Relaxed structures from a DFT study of the reaction O-AlMe2* + N2O → O-AlMe(OMe)* + N2 (oxidant's insertion; following O-H* + AlMe3 → O-AlMe2* + CH4; the grafted Al is bonded to one O and one OH of the surface) on α-cristobalite SiO2(101) with 4.9 single silanols per nm²

They can include metastable forms and reference structures, such as a clean host or a free molecule. Learned potentials proposed many of the starting structures, and made any amorphous part.

A slab (AlC2H21N2O65Si32), relaxed in r2SCAN+rVV10 with the first 40 atoms held:
123
Lattice="12.8567 0 0 -2.0524 12.6918 0 0 0 25" pbc="T T F"
H 7.08 2.814 6
H 3.353 5.987 6
H -0.375 9.16 6
H 8.755 12.333 6
H 1.73 0.184 6.474
H 10.859 3.357 6.474
H 7.132 6.53 6.474
H 3.405 9.703 6.474
O 5.86 1.102 7.332
O 2.133 4.275 7.332
O 11.262 7.448 7.332
O 7.535 10.621 7.332
Si 6.589 2.542 7.355
Si 2.862 5.715 7.355
Si -0.866 8.888 7.355
Si 8.264 12.061 7.355
Si 2.254 0.295 7.843
O 9.267 0.518 7.774
Si 11.383 3.467 7.843
O 5.539 3.691 7.774
Si 7.656 6.64 7.843
O 1.812 6.864 7.774
Si 3.929 9.813 7.843
O 10.941 10.037 7.774
O 0 2.816 7.898
O 9.129 5.989 7.898
O 5.402 9.162 7.898
O 1.675 12.335 7.898
Si 5.232 0.017 8.345
O 2.383 1.84 8.29
Si 1.505 3.19 8.345
O 11.512 5.013 8.29
Si 10.634 6.363 8.345
O 7.785 8.186 8.29
Si 6.907 9.536 8.345
O 4.058 11.358 8.29
O 7.806 2.577 8.414
O 4.078 5.75 8.414
O 0.351 8.923 8.414
O 9.481 12.096 8.414
Si 1.645 8.063 8.847
Si 9.105 1.718 8.857
O 10.407 2.673 8.865
Si 5.377 4.895 8.858
O 6.682 5.847 8.864
O 2.954 9.013 8.865
Si 10.784 11.238 8.851
O -0.776 12.2 8.86
O 5.237 0.661 9.826
O 1.522 3.837 9.819
O 10.638 7.002 9.825
O 6.973 10.156 9.831
O 1.398 7.465 10.324
O 10.628 10.651 10.345
O 8.91 1.152 10.364
O 5.185 4.369 10.376
O 0.036 2.191 11.226
O 5.5 8.487 11.231
O 1.733 11.682 11.233
Si 4.557 0.406 11.267
Si 0.836 3.598 11.255
O 9.218 5.329 11.263
Si 9.985 6.759 11.276
Si 6.31 9.888 11.267
O 3.571 1.624 11.64
O -0.176 4.809 11.587
O 8.958 7.957 11.626
O 5.273 11.101 11.555
Si 1.899 7.676 11.845
Si 9.386 1.348 11.904
Si 5.64 4.56 11.922
Si -1.758 10.891 11.879
O 3.373 7.028 12.01
O 10.859 0.754 12.151
O 7.116 3.96 12.158
O 2.056 9.235 12.204
O -0.299 10.278 12.181
O -1.655 12.466 12.212
O 9.457 2.905 12.313
Si 4.88 7.485 12.34
O 5.755 0.407 12.373
Si 12.412 1.136 12.368
O 1.996 3.609 12.38
Si 8.667 4.311 12.406
O 5.731 6.115 12.373
O 11.154 6.797 12.391
O 7.426 9.905 12.431
Si 1.266 10.64 12.408
Si 5.02 12.234 12.664
O 8.341 0.513 12.842
Si 3.314 2.762 12.77
Si -0.398 5.917 12.752
O 0.888 6.895 12.836
Si 8.792 9.086 12.785
O 10.018 10.136 12.811
O 4.595 3.748 12.851
O 4.993 8.345 13.73
O -0.206 1.81 13.831
O 1.641 11.273 13.816
O 8.873 5.006 13.863
H 5 10.467 14.073
O 4.631 11.372 14.058
H 0.685 1.716 14.195
O 2.927 2.106 14.201
H 9.78 5.039 14.197
O -0.754 5.18 14.157
H -0.385 4.303 14.311
H 8.497 7.476 14.306
O 8.695 8.416 14.251
H 4.527 8.038 14.514
H 3.538 1.507 14.645
Al 2.894 11.346 15.037
N -0.614 8.861 15.096
N -0.919 9.941 15.181
H 5.384 1.212 15.34
O -1.234 11.075 15.263
H 2.715 8.804 15.397
C 5.032 0.38 15.963
C 3.081 9.645 15.999
H 4.104 9.424 16.326
H 4.088 0.683 16.431
H 5.754 0.318 16.784
H 2.476 9.636 16.911

A slab (AlC2H21N2O65Si32), relaxed in r2SCAN+rVV10 with the first 40 atoms held:
123
Lattice="12.8567 0 0 -2.0524 12.6918 0 0 0 25" pbc="T T F"
H 7.08 2.814 6
H 3.353 5.987 6
H -0.375 9.16 6
H 8.755 12.333 6
H 1.73 0.184 6.474
H 10.859 3.357 6.474
H 7.132 6.53 6.474
H 3.405 9.703 6.474
O 5.86 1.102 7.332
O 2.133 4.275 7.332
O 11.262 7.448 7.332
O 7.535 10.621 7.332
Si 6.589 2.542 7.355
Si 2.862 5.715 7.355
Si -0.866 8.888 7.355
Si 8.264 12.061 7.355
Si 2.254 0.295 7.843
O 9.267 0.518 7.774
Si 11.383 3.467 7.843
O 5.539 3.691 7.774
Si 7.656 6.64 7.843
O 1.812 6.864 7.774
Si 3.929 9.813 7.843
O 10.941 10.037 7.774
O 0 2.816 7.898
O 9.129 5.989 7.898
O 5.402 9.162 7.898
O 1.675 12.335 7.898
Si 5.232 0.017 8.345
O 2.383 1.84 8.29
Si 1.505 3.19 8.345
O 11.512 5.013 8.29
Si 10.634 6.363 8.345
O 7.785 8.186 8.29
Si 6.907 9.536 8.345
O 4.058 11.358 8.29
O 7.806 2.577 8.414
O 4.078 5.75 8.414
O 0.351 8.923 8.414
O 9.481 12.096 8.414
Si 1.645 8.064 8.847
Si 9.104 1.718 8.858
O 10.407 2.672 8.865
Si 5.377 4.896 8.858
O 6.683 5.846 8.864
O 2.955 9.013 8.866
Si 10.784 11.238 8.852
O -0.776 12.2 8.86
O 5.238 0.665 9.825
O 1.525 3.832 9.821
O 10.635 6.998 9.828
O 6.975 10.155 9.829
O 1.402 7.472 10.328
O 10.623 10.658 10.347
O 8.91 1.15 10.366
O 5.18 4.373 10.377
O 0.045 2.175 11.225
O 5.504 8.476 11.223
O 1.744 11.671 11.218
Si 4.56 0.399 11.264
Si 0.84 3.584 11.255
O 9.224 5.314 11.266
Si 9.984 6.748 11.279
Si 6.309 9.88 11.262
O 5.266 11.088 11.548
O 3.569 1.611 11.645
O -0.171 4.796 11.587
O 8.953 7.94 11.637
Si 9.384 1.337 11.907
Si 5.638 4.557 11.922
Si 1.901 7.68 11.85
Si -1.754 10.88 11.882
O 3.373 7.03 12.017
O 10.86 0.747 12.149
O 7.113 3.955 12.149
O 2.061 9.236 12.221
O -0.292 10.27 12.158
O -1.656 12.453 12.237
O 9.45 2.892 12.324
Si 4.882 7.483 12.341
O 5.761 0.402 12.368
Si 12.412 1.127 12.371
O 1.998 3.597 12.382
Si 8.663 4.3 12.407
O 5.728 6.11 12.384
O 11.156 6.783 12.391
O 7.426 9.9 12.424
Si 1.266 10.644 12.404
Si -0.393 5.906 12.748
Si 5.018 12.219 12.66
O 8.343 0.492 12.841
Si 3.318 2.752 12.772
O 0.885 6.896 12.836
Si 8.792 9.083 12.784
O 10.026 10.116 12.807
O 4.596 3.74 12.85
O 5.006 8.36 13.721
O -0.209 1.817 13.829
O 1.637 11.305 13.8
O 8.856 4.997 13.865
H 4.951 10.423 14.035
O 4.627 11.348 14.049
H 0.69 1.748 14.181
O 2.933 2.102 14.208
H 9.762 5.04 14.203
O -0.74 5.174 14.159
H -0.386 4.29 14.304
H 8.422 7.497 14.315
O 8.672 8.424 14.256
H 4.581 8.051 14.527
H 3.545 1.499 14.646
Al 2.882 11.343 15.031
O 8.239 11.387 15.062
H 5.413 1.201 15.312
H 2.701 8.801 15.334
N 7.466 10.728 15.66
C 5.068 0.378 15.95
C 3.028 9.63 15.974
N 6.724 10.099 16.226
H 4.148 0.702 16.45
H 4.028 9.407 16.359
H 5.817 0.306 16.747
H 2.362 9.609 16.842

A slab (AlC2H21N2O65Si32), relaxed in r2SCAN+rVV10 with the first 40 atoms held:
123
Lattice="12.8567 0 0 -2.0524 12.6918 0 0 0 25" pbc="T T F"
H 7.08 2.814 6
H 3.353 5.987 6
H -0.375 9.16 6
H 8.755 12.333 6
H 1.73 0.184 6.474
H 10.859 3.357 6.474
H 7.132 6.53 6.474
H 3.405 9.703 6.474
O 5.86 1.102 7.332
O 2.133 4.275 7.332
O 11.262 7.448 7.332
O 7.535 10.621 7.332
Si 6.589 2.542 7.355
Si 2.862 5.715 7.355
Si -0.866 8.888 7.355
Si 8.264 12.061 7.355
Si 2.254 0.294 7.843
O 9.266 0.518 7.774
Si 11.383 3.467 7.843
O 5.539 3.691 7.774
Si 7.656 6.64 7.843
O 1.812 6.864 7.774
Si 3.929 9.813 7.843
O 10.942 10.037 7.774
O 0 2.816 7.898
O 9.129 5.989 7.898
O 5.402 9.162 7.898
O 1.675 12.335 7.898
Si 5.232 0.017 8.345
O 2.383 1.84 8.29
Si 1.505 3.19 8.345
O 11.512 5.013 8.29
Si 10.634 6.363 8.345
O 7.785 8.186 8.29
Si 6.907 9.536 8.345
O 4.058 11.358 8.29
O 7.806 2.577 8.414
O 4.078 5.75 8.414
O 0.351 8.923 8.414
O 9.48 12.096 8.414
Si 1.645 8.064 8.848
Si 9.106 1.72 8.855
O 10.408 2.674 8.865
Si 5.376 4.893 8.855
O 6.68 5.847 8.864
O 2.954 9.013 8.865
Si 10.784 11.238 8.855
O -0.777 12.2 8.861
O 5.239 0.673 9.82
O 1.528 3.844 9.815
O 10.657 7.005 9.822
O 6.929 10.149 9.84
O 1.405 7.469 10.328
O 8.923 1.158 10.364
O 5.184 4.335 10.36
O 10.629 10.661 10.354
O 0.066 2.18 11.221
Si 0.849 3.597 11.25
O 9.201 5.346 11.237
O 1.765 11.667 11.213
Si 4.56 0.405 11.258
Si 9.989 6.764 11.264
O 5.496 8.499 11.304
Si 6.301 9.902 11.302
O 3.55 1.604 11.636
O -0.174 4.797 11.585
O 8.976 7.975 11.599
O 5.282 11.121 11.631
Si 1.908 7.671 11.849
Si 9.412 1.373 11.896
Si 5.652 4.527 11.9
Si -1.739 10.885 11.887
O 3.373 7.008 12.02
O 7.131 3.928 12.129
O 10.879 0.766 12.152
O 2.072 9.227 12.222
O -0.274 10.279 12.163
O -1.643 12.459 12.238
O 9.501 2.934 12.288
O 5.747 6.083 12.325
O 5.756 0.438 12.364
Si 12.434 1.137 12.37
O 2.012 3.619 12.371
Si 8.672 4.318 12.379
O 11.146 6.778 12.391
Si 4.885 7.447 12.372
O 7.459 9.928 12.425
Si 1.29 10.64 12.4
Si -0.396 5.908 12.746
Si 5.03 12.296 12.696
O 8.359 0.568 12.846
Si 3.318 2.753 12.76
O 4.616 3.715 12.841
O 0.88 6.898 12.835
Si 8.809 9.09 12.77
O 10.045 10.124 12.825
O -0.182 1.827 13.827
O 8.868 5.022 13.836
O 5.009 8.192 13.815
O 1.671 11.308 13.791
H 0.725 1.778 14.164
O 2.911 2.111 14.193
H 9.769 5.023 14.187
O -0.742 5.174 14.157
H 8.567 7.41 14.222
O 8.67 8.369 14.213
O 4.638 11.581 14.159
H -0.382 4.293 14.302
H 4.435 7.913 14.533
H 5.303 10.982 14.548
H 3.513 1.515 14.654
Al 2.87 11.408 15.056
H 2.746 8.869 15.395
H 5.251 1.276 15.495
O 6.728 10.284 15.542
C 3.071 9.709 16.02
C 4.876 0.407 16.051
N 6.716 9.216 16.055
H 4.075 9.487 16.394
H 3.895 0.665 16.465
N 6.705 8.213 16.554
H 5.541 0.329 16.918
H 2.42 9.692 16.9

A slab (AlC2H21O64Si32), relaxed in r2SCAN+rVV10 with the first 40 atoms held:
120
Lattice="12.8567 0 0 -2.0524 12.6918 0 0 0 25" pbc="T T F"
H 7.08 2.814 6
H 3.353 5.987 6
H -0.375 9.16 6
H 8.755 12.333 6
H 1.73 0.184 6.474
H 10.859 3.357 6.474
H 7.132 6.53 6.474
H 3.405 9.703 6.474
O 5.86 1.102 7.332
O 2.133 4.275 7.332
O 11.262 7.448 7.332
O 7.535 10.621 7.332
Si 6.589 2.542 7.355
Si 2.862 5.715 7.355
Si -0.866 8.888 7.355
Si 8.264 12.061 7.355
Si 2.254 0.294 7.843
O 9.266 0.518 7.774
Si 11.383 3.467 7.843
O 5.539 3.691 7.774
Si 7.656 6.64 7.843
O 1.812 6.864 7.774
Si 3.929 9.813 7.843
O 10.942 10.037 7.774
O 0 2.816 7.898
O 9.129 5.989 7.898
O 5.402 9.162 7.898
O 1.675 12.335 7.898
Si 5.232 0.017 8.345
O 2.383 1.84 8.29
Si 1.505 3.19 8.345
O 11.512 5.013 8.29
Si 10.634 6.363 8.345
O 7.785 8.186 8.29
Si 6.907 9.536 8.345
O 4.058 11.358 8.29
O 7.806 2.577 8.414
O 4.078 5.75 8.414
O 0.351 8.923 8.414
O 9.48 12.096 8.414
Si 9.105 1.717 8.855
O 10.406 2.674 8.866
Si 5.378 4.894 8.856
O 6.681 5.849 8.863
Si 1.65 8.065 8.852
O 2.953 9.02 8.862
Si 10.782 11.237 8.855
O -0.778 12.199 8.861
O 5.226 0.669 9.823
O 1.509 3.839 9.819
O 10.636 7 9.827
O 6.952 10.192 9.813
O 1.46 7.481 10.345
O 8.913 1.135 10.356
O 5.195 4.346 10.366
O 10.615 10.652 10.351
O 5.461 8.524 11.186
Si 6.254 9.933 11.232
O 1.679 11.741 11.244
Si 4.529 0.45 11.261
O 0.015 2.22 11.253
Si 0.818 3.627 11.256
O 9.181 5.364 11.281
Si 9.964 6.783 11.275
O 5.217 11.14 11.534
O 3.561 1.689 11.616
O -0.182 4.854 11.575
O 8.953 8.001 11.601
Si 9.376 1.351 11.896
Si 5.648 4.57 11.907
Si 1.921 7.739 11.877
Si 11.077 10.893 11.89
O 3.395 7.131 12.142
O 10.845 0.759 12.174
O 7.111 3.957 12.184
O 2.045 9.306 12.206
O -0.323 10.289 12.198
O -1.68 12.471 12.212
O 9.46 2.915 12.266
O 5.767 6.138 12.286
O 5.727 0.454 12.368
Si 12.398 1.148 12.383
O 1.978 3.656 12.381
Si 8.665 4.313 12.411
O 11.126 6.823 12.401
Si 4.938 7.518 12.355
O 7.385 9.974 12.385
Si 1.233 10.696 12.427
Si -0.402 5.965 12.738
Si 8.725 9.133 12.742
Si 4.983 12.268 12.657
O 8.318 0.531 12.832
Si 3.303 2.812 12.76
O 4.58 3.802 12.849
O 0.869 6.959 12.831
O 9.988 10.135 12.824
O 5.183 8.288 13.779
O 1.605 11.344 13.827
O -0.206 1.796 13.854
O 8.917 4.957 13.882
H 4.938 10.507 14.099
O 4.588 11.417 14.052
H 0.706 1.757 14.176
O 2.91 2.144 14.183
H 9.831 4.935 14.197
O -0.754 5.238 14.153
H 6.064 8.178 14.166
O 8.359 8.44 14.169
H -0.283 4.431 14.381
H 8.857 7.665 14.444
H 3.537 1.569 14.64
Al 2.85 11.454 15.057
H 5.39 1.34 15.242
H 3.032 8.921 15.49
C 5.041 0.532 15.898
C 3.06 9.824 16.106
H 4.127 0.873 16.398
H 5.79 0.475 16.694
H 3.992 9.793 16.679
H 2.249 9.729 16.836

A slab (AlC2H21O65Si32), relaxed in r2SCAN+rVV10 with the first 40 atoms held:
121
Lattice="12.8567 0 0 -2.0524 12.6918 0 0 0 25" pbc="T T F"
H 7.08 2.814 6
H 3.353 5.987 6
H -0.375 9.16 6
H 8.755 12.333 6
H 1.73 0.184 6.474
H 10.859 3.357 6.474
H 7.132 6.53 6.474
H 3.405 9.703 6.474
O 5.86 1.102 7.332
O 2.133 4.275 7.332
O 11.262 7.448 7.332
O 7.535 10.621 7.332
Si 6.589 2.542 7.355
Si 2.862 5.715 7.355
Si -0.866 8.888 7.355
Si 8.264 12.061 7.355
Si 2.254 0.295 7.843
O 9.267 0.518 7.774
Si 11.383 3.467 7.843
O 5.539 3.691 7.774
Si 7.656 6.64 7.843
O 1.812 6.864 7.774
Si 3.929 9.813 7.843
O 10.941 10.037 7.774
O 0 2.816 7.898
O 9.129 5.989 7.898
O 5.402 9.162 7.898
O 1.675 12.335 7.898
Si 5.232 0.017 8.345
O 2.383 1.84 8.29
Si 1.505 3.19 8.345
O 11.512 5.013 8.29
Si 10.634 6.363 8.345
O 7.785 8.186 8.29
Si 6.907 9.536 8.345
O 4.058 11.358 8.29
O 7.806 2.577 8.414
O 4.078 5.75 8.414
O 0.351 8.923 8.414
O 9.481 12.096 8.414
Si 9.107 1.719 8.854
O 10.406 2.676 8.865
Si 5.378 4.893 8.856
O 6.68 5.849 8.862
Si 1.65 8.063 8.85
O 2.952 9.021 8.862
Si 10.782 11.236 8.855
O -0.777 12.197 8.862
O 5.215 0.675 9.817
O 1.514 3.842 9.817
O 10.644 7.005 9.824
O 6.934 10.188 9.82
O 1.461 7.461 10.336
O 8.931 1.145 10.361
O 5.198 4.341 10.364
O 10.609 10.652 10.351
O 5.448 8.538 11.22
Si 4.519 0.477 11.259
O 0.041 2.215 11.256
Si 0.833 3.63 11.259
O 9.17 5.374 11.259
Si 9.965 6.786 11.265
Si 6.253 9.94 11.251
O 1.684 11.758 11.273
O 3.553 1.712 11.609
O -0.183 4.849 11.568
O 8.955 8.006 11.585
O 5.228 11.154 11.577
Si 9.401 1.377 11.897
Si 5.646 4.567 11.907
Si 1.92 7.724 11.867
Si 11.077 10.887 11.889
O 3.39 7.114 12.145
O 10.865 0.785 12.195
O 7.114 3.956 12.182
O 2.05 9.296 12.168
O -0.321 10.278 12.184
O -1.676 12.462 12.218
O 5.738 0.497 12.342
O 9.478 2.942 12.264
O 5.775 6.139 12.274
Si 12.427 1.153 12.395
O 1.985 3.676 12.387
Si 8.663 4.33 12.399
O 11.119 6.813 12.399
Si 4.931 7.508 12.371
O 7.394 9.976 12.395
Si 1.234 10.676 12.417
Si -0.405 5.957 12.732
Si 8.731 9.123 12.74
Si 4.991 12.324 12.65
O 8.334 0.571 12.837
Si 3.301 2.815 12.787
O 0.861 6.959 12.825
O 9.993 10.126 12.828
O 4.584 3.809 12.855
O 5.163 8.242 13.815
O 1.597 11.26 13.848
O -0.153 1.8 13.861
O 8.918 4.994 13.864
O -0.752 5.226 14.147
O 4.567 11.55 14.09
H 0.769 1.777 14.164
O 2.937 2.133 14.194
H 9.833 4.962 14.179
H 6.056 8.156 14.178
O 8.376 8.402 14.157
H 4.976 10.682 14.241
H 8.794 7.556 14.349
H -0.291 4.407 14.357
H 3.613 1.528 14.635
Al 2.815 11.649 15.008
O 4.747 0.669 15.289
H 6.614 1.594 15.325
C 5.699 1.504 15.923
H 5.276 2.505 16.04
H 3.419 9.414 16.089
C 3.141 10.406 16.46
H 5.967 1.125 16.914
H 2.247 10.266 17.073
H 3.938 10.733 17.133

A slab (AlC2H21O65Si32), relaxed in r2SCAN+rVV10 with the first 40 atoms held:
121
Lattice="12.8567 0 0 -2.0524 12.6918 0 0 0 25" pbc="T T F"
H 7.08 2.814 6
H 3.353 5.987 6
H -0.375 9.16 6
H 8.755 12.333 6
H 1.73 0.184 6.474
H 10.859 3.357 6.474
H 7.132 6.53 6.474
H 3.405 9.703 6.474
O 5.86 1.102 7.332
O 2.133 4.275 7.332
O 11.262 7.448 7.332
O 7.535 10.621 7.332
Si 6.589 2.542 7.355
Si 2.862 5.715 7.355
Si -0.866 8.888 7.355
Si 8.264 12.061 7.355
Si 2.254 0.295 7.843
O 9.267 0.518 7.774
Si 11.383 3.467 7.843
O 5.539 3.691 7.774
Si 7.656 6.64 7.843
O 1.812 6.864 7.774
Si 3.929 9.813 7.843
O 10.941 10.037 7.774
O 0 2.816 7.898
O 9.129 5.989 7.898
O 5.402 9.162 7.898
O 1.675 12.335 7.898
Si 5.232 0.017 8.345
O 2.383 1.84 8.29
Si 1.505 3.19 8.345
O 11.512 5.013 8.29
Si 10.634 6.363 8.345
O 7.785 8.186 8.29
Si 6.907 9.536 8.345
O 4.058 11.358 8.29
O 7.806 2.577 8.414
O 4.078 5.75 8.414
O 0.351 8.923 8.414
O 9.481 12.096 8.414
Si 1.645 8.062 8.846
Si 9.107 1.72 8.855
O 10.407 2.676 8.865
Si 5.377 4.894 8.857
O 6.68 5.848 8.863
O 2.953 9.014 8.865
Si 10.784 11.237 8.854
O -0.776 12.198 8.861
O 5.228 0.67 9.82
O 1.532 3.843 9.815
O 10.648 7.006 9.823
O 6.945 10.153 9.837
O 1.4 7.456 10.32
O 8.933 1.155 10.367
O 5.188 4.355 10.37
O 10.623 10.656 10.35
O 0.073 2.185 11.225
Si 4.552 0.433 11.264
Si 0.858 3.602 11.254
O 9.199 5.352 11.251
Si 9.988 6.77 11.271
O 5.475 8.517 11.281
Si 6.305 9.905 11.289
O 1.754 11.694 11.259
O 3.56 1.643 11.634
O -0.171 4.804 11.576
O 8.974 7.979 11.614
O 5.283 11.126 11.608
Si 1.908 7.668 11.839
Si 9.421 1.376 11.9
Si 5.645 4.544 11.914
Si -1.747 10.884 11.883
O 3.377 7.011 12.004
O 7.124 3.943 12.146
O 10.888 0.779 12.17
O 2.072 9.229 12.184
O -0.286 10.265 12.155
O -1.638 12.457 12.226
O 5.773 0.465 12.345
O 9.491 2.937 12.29
Si 12.45 1.141 12.377
O 2.01 3.634 12.382
Si 8.668 4.323 12.39
O 5.747 6.103 12.351
O 11.151 6.783 12.391
Si 4.881 7.465 12.356
O 7.442 9.925 12.432
Si 1.274 10.626 12.405
Si -0.392 5.909 12.741
Si 5.033 12.305 12.664
O 8.366 0.563 12.847
Si 3.314 2.764 12.795
O 0.885 6.901 12.832
Si 8.801 9.095 12.785
O 10.03 10.138 12.825
O 4.606 3.747 12.856
O -0.145 1.818 13.835
O 4.992 8.256 13.786
O 1.636 11.218 13.834
O 8.866 5.013 13.854
O 4.611 11.541 14.111
H 0.769 1.777 14.159
O 2.946 2.103 14.211
H 9.774 5.044 14.186
O -0.737 5.171 14.15
O 8.667 8.396 14.235
H -0.367 4.293 14.297
H 8.509 7.447 14.258
H 5.049 10.689 14.27
H 4.788 7.768 14.587
H 3.616 1.494 14.653
Al 2.847 11.609 14.998
H 6.389 1.893 15.159
O 4.755 0.62 15.309
C 5.72 1.462 15.914
H 3.26 9.324 16.062
H 5.216 2.282 16.43
C 3.156 10.346 16.441
H 6.328 0.92 16.646
H 4.047 10.564 17.036
H 2.312 10.325 17.136

A slab (AlC2H21O65Si32), relaxed in r2SCAN+rVV10 with the first 40 atoms held:
121
Lattice="12.8567 0 0 -2.0524 12.6918 0 0 0 25" pbc="T T F"
H 7.08 2.814 6
H 3.353 5.987 6
H -0.375 9.16 6
H 8.755 12.333 6
H 1.73 0.184 6.474
H 10.859 3.357 6.474
H 7.132 6.53 6.474
H 3.405 9.703 6.474
O 5.86 1.102 7.332
O 2.133 4.275 7.332
O 11.262 7.448 7.332
O 7.535 10.621 7.332
Si 6.589 2.542 7.355
Si 2.862 5.715 7.355
Si -0.866 8.888 7.355
Si 8.264 12.061 7.355
Si 2.254 0.295 7.843
O 9.267 0.518 7.774
Si 11.383 3.467 7.843
O 5.539 3.691 7.774
Si 7.656 6.64 7.843
O 1.812 6.864 7.774
Si 3.929 9.813 7.843
O 10.941 10.037 7.774
O 0 2.816 7.898
O 9.129 5.989 7.898
O 5.402 9.162 7.898
O 1.675 12.335 7.898
Si 5.232 0.017 8.345
O 2.383 1.84 8.29
Si 1.505 3.19 8.345
O 11.512 5.013 8.29
Si 10.634 6.363 8.345
O 7.785 8.186 8.29
Si 6.907 9.536 8.345
O 4.058 11.358 8.29
O 7.806 2.577 8.414
O 4.078 5.75 8.414
O 0.351 8.923 8.414
O 9.481 12.096 8.414
Si 9.106 1.72 8.85
Si 1.647 8.062 8.848
O 10.407 2.675 8.865
Si 5.376 4.893 8.856
O 6.681 5.845 8.863
O 2.951 9.018 8.864
Si 10.784 11.238 8.854
O -0.776 12.199 8.861
O 5.254 0.669 9.823
O 1.532 3.84 9.819
O 10.624 7 9.829
O 6.939 10.161 9.831
O 1.426 7.458 10.327
O 8.922 1.138 10.35
O 5.174 4.334 10.358
O 10.628 10.666 10.356
O 0.056 2.197 11.225
O 1.738 11.689 11.206
Si 4.558 0.415 11.251
Si 0.851 3.608 11.256
O 9.188 5.376 11.308
Si 9.978 6.792 11.293
O 5.485 8.493 11.262
Si 6.282 9.895 11.274
O 3.561 1.623 11.619
O -0.159 4.819 11.59
O 8.98 8.015 11.64
O 5.252 11.119 11.582
Si 1.932 7.676 11.848
Si 9.415 1.371 11.876
Si 5.655 4.536 11.894
Si -1.747 10.9 11.888
O 10.878 0.757 12.141
O 7.119 3.897 12.107
O 3.396 7.037 12.053
O 9.502 2.931 12.249
O 2.076 9.245 12.183
O -0.285 10.284 12.172
O -1.632 12.476 12.23
O 5.776 6.091 12.302
O 5.74 0.422 12.379
Si 12.428 1.146 12.366
O 2.007 3.614 12.389
Si 8.652 4.302 12.403
O 11.163 6.807 12.391
Si 4.92 7.461 12.397
O 7.422 9.959 12.416
Si 1.28 10.641 12.375
Si 5.034 12.293 12.65
Si -0.385 5.932 12.749
O 8.357 0.561 12.822
Si 3.326 2.758 12.756
O 4.606 3.738 12.84
O 0.892 6.925 12.836
Si 8.782 9.144 12.795
O 10.034 10.161 12.836
O -0.204 1.83 13.828
O 5.139 8.128 13.845
O 1.685 11.29 13.78
O 8.78 4.904 13.899
O 4.687 11.528 14.119
H 0.7 1.79 14.171
O 2.955 2.064 14.182
H 9.661 5.124 14.225
O -0.708 5.206 14.166
H -0.408 4.298 14.284
O 8.649 8.509 14.273
H 4.426 8.621 14.345
H 5.318 10.839 14.379
H 3.437 1.279 14.463
H 7.87 7.974 14.454
Al 2.959 11.151 14.951
O 3.413 9.486 15.242
H 1.623 8.414 15.323
H 3.06 7.583 15.944
C 2.554 8.549 15.884
H 5.047 0.77 16.071
C 2.792 12.435 16.396
H 1.793 12.437 16.842
H 2.311 8.871 16.9
H 3.5 12.235 17.205

A slab (AlC2H21O65Si32), relaxed in r2SCAN+rVV10 with the first 40 atoms held:
121
Lattice="12.8567 0 0 -2.0524 12.6918 0 0 0 25" pbc="T T F"
H 7.08 2.814 6
H 3.353 5.987 6
H -0.375 9.16 6
H 8.755 12.333 6
H 1.73 0.184 6.474
H 10.859 3.357 6.474
H 7.132 6.53 6.474
H 3.405 9.703 6.474
O 5.86 1.102 7.332
O 2.133 4.275 7.332
O 11.262 7.448 7.332
O 7.535 10.621 7.332
Si 6.589 2.542 7.355
Si 2.862 5.715 7.355
Si -0.866 8.888 7.355
Si 8.264 12.061 7.355
Si 2.254 0.294 7.843
O 9.266 0.518 7.774
Si 11.383 3.467 7.843
O 5.539 3.691 7.774
Si 7.656 6.64 7.843
O 1.812 6.864 7.774
Si 3.929 9.813 7.843
O 10.942 10.037 7.774
O 0 2.816 7.898
O 9.129 5.989 7.898
O 5.402 9.162 7.898
O 1.675 12.335 7.898
Si 5.232 0.017 8.345
O 2.383 1.84 8.29
Si 1.505 3.19 8.345
O 11.512 5.013 8.29
Si 10.634 6.363 8.345
O 7.785 8.186 8.29
Si 6.907 9.536 8.345
O 4.058 11.358 8.29
O 7.806 2.577 8.414
O 4.078 5.75 8.414
O 0.351 8.923 8.414
O 9.48 12.096 8.414
Si 9.107 1.719 8.854
O 10.406 2.676 8.866
Si 5.378 4.893 8.856
O 6.68 5.849 8.862
Si 1.65 8.063 8.851
O 2.952 9.021 8.862
Si 10.782 11.237 8.855
O -0.777 12.197 8.862
O 5.217 0.675 9.818
O 1.514 3.841 9.817
O 10.644 7.006 9.824
O 6.933 10.19 9.819
O 1.461 7.461 10.336
O 8.93 1.144 10.361
O 5.198 4.341 10.364
O 10.608 10.652 10.351
O 5.445 8.542 11.219
Si 4.517 0.479 11.258
O 0.034 2.221 11.257
Si 0.832 3.632 11.259
O 9.167 5.379 11.261
Si 9.964 6.79 11.266
Si 6.25 9.943 11.25
O 1.678 11.762 11.271
O 3.553 1.717 11.606
O -0.182 4.855 11.566
O 8.956 8.012 11.585
O 5.227 11.158 11.577
Si 9.398 1.379 11.897
Si 5.644 4.57 11.907
Si 1.918 7.727 11.868
Si 11.075 10.89 11.889
O 10.861 0.786 12.198
O 7.112 3.959 12.185
O 3.389 7.119 12.15
O 2.048 9.3 12.165
O -0.324 10.281 12.186
O -1.678 12.466 12.214
O 5.732 0.497 12.346
O 9.475 2.945 12.258
O 5.773 6.142 12.271
Si 12.423 1.156 12.395
O 1.982 3.676 12.389
Si 8.662 4.333 12.399
O 11.117 6.815 12.401
Si 4.93 7.512 12.371
O 7.391 9.979 12.394
Si 1.232 10.679 12.415
Si -0.405 5.96 12.732
Si 8.73 9.128 12.74
Si 4.988 12.326 12.652
O 8.329 0.575 12.837
Si 3.3 2.817 12.787
O 0.859 6.965 12.826
O 9.99 10.132 12.829
O 4.581 3.813 12.855
O 5.166 8.245 13.815
O 1.595 11.264 13.845
O -0.156 1.8 13.862
O 8.921 4.991 13.866
O -0.751 5.226 14.145
O 4.564 11.548 14.091
H 0.767 1.778 14.163
O 2.939 2.131 14.192
H 9.838 4.965 14.175
H 6.062 8.161 14.173
O 8.371 8.409 14.156
H 4.97 10.677 14.235
H -0.291 4.406 14.354
H 8.803 7.574 14.362
H 3.616 1.532 14.638
Al 2.811 11.646 15.01
O 4.737 0.661 15.309
H 6.47 1.807 15.35
C 5.663 1.47 16.011
H 3.409 9.406 16.08
H 5.151 2.354 16.397
C 3.135 10.397 16.457
H 6.107 0.935 16.857
H 2.24 10.257 17.069
H 3.934 10.716 17.132
